Relaxed crystal structures

Cs2InCrBr6 (Fm-3m), relaxed in r2SCAN:
{"group": "Fm-3m", "cell": {"a": 11.166}, "sites": [["Cs", "8c", 0.25, 0.25, 0.25], ["In", "4a", 0, 0, 0], ["Cr", "4b", 0.5, 0.5, 0.5], ["Br", "24e", 0.2719, 0, 0]]}

Rb2InCrBr6 (P-1), relaxed in r2SCAN:
{"group": "P-1", "cell": {"a": 7.683, "b": 7.716, "c": 13.747, "alpha": 74.42, "beta": 73.94, "gamma": 60.33}, "sites": [["Rb", "2i", 0.1145, 0.1034, 0.6441], ["Rb", "2i", 0.3584, 0.3612, 0.9042], ["In", "2i", 0.2491, 0.2558, 0.2664], ["Cr", "1a", 0, 0, 0], ["Cr", "1h", 0.5, 0.5, 0.5], ["Br", "2i", 0.0938, 0.1276, 0.1211], ["Br", "2i", 0.1223, 0.6532, 0.1103], ["Br", "2i", 0.1304, 0.5865, 0.573], ["Br", "2i", 0.3523, 0.9, 0.8924], ["Br", "2i", 0.3974, 0.8676, 0.4183], ["Br", "2i", 0.4664, 0.4285, 0.3382]]}

Rb2InCrI6 (P-1), relaxed in r2SCAN:
{"group": "P-1", "cell": {"a": 8.297, "b": 8.325, "c": 14.583, "alpha": 73.5, "beta": 89.25, "gamma": 60.56}, "sites": [["Rb", "2i", 0.1059, 0.7645, 0.3601], ["Rb", "2i", 0.3669, 0.2479, 0.098], ["In", "2i", 0.2539, 0.5125, 0.7368], ["Cr", "1a", 0, 0, 0], ["Cr", "1f", 0.5, 0, 0.5], ["I", "2i", 0.1086, 0.7329, 0.8997], ["I", "2i", 0.1296, 0.1885, 0.408], ["I", "2i", 0.1345, 0.2072, 0.8687], ["I", "2i", 0.3491, 0.7767, 0.1169], ["I", "2i", 0.4044, 0.3013, 0.5761], ["I", "2i", 0.4126, 0.8069, 0.6625]]}

Rb2GaCrI6 (P-1), relaxed in r2SCAN:
{"group": "P-1", "cell": {"a": 8.171, "b": 8.178, "c": 8.247, "alpha": 60.41, "beta": 60.64, "gamma": 89.96}, "sites": [["Rb", "2i", 0.25, 0.7472, 0.4999], ["Ga", "1a", 0, 0, 0], ["Cr", "1e", 0.5, 0.5, 0], ["I", "2i", 0.2158, 0.3052, 0.008], ["I", "2i", 0.2658, 0.2756, 0.4717], ["I", "2i", 0.3148, 0.7861, 0.9883]]}

InCrHf2Se6 (R-3), relaxed in r2SCAN:
{"group": "R-3", "cell": {"a": 6.466, "c": 23.929}, "sites": [["Cr", "3a", 0, 0, 0], ["In", "3b", 0, 0, 0.5], ["Hf", "6c", 0, 0, 0.3309], ["Se", "18f", -0.0129, 0.3302, 0.397]]}

Tl2InCrI6 (R-3), relaxed in r2SCAN:
{"group": "R-3", "cell": {"a": 8.487, "c": 19.644}, "sites": [["Cr", "3a", 0, 0, 0], ["In", "3b", 0, 0, 0.5], ["Tl", "6c", 0, 0, 0.2206], ["I", "18f", 0.231, 0.2935, 0.0812]]}
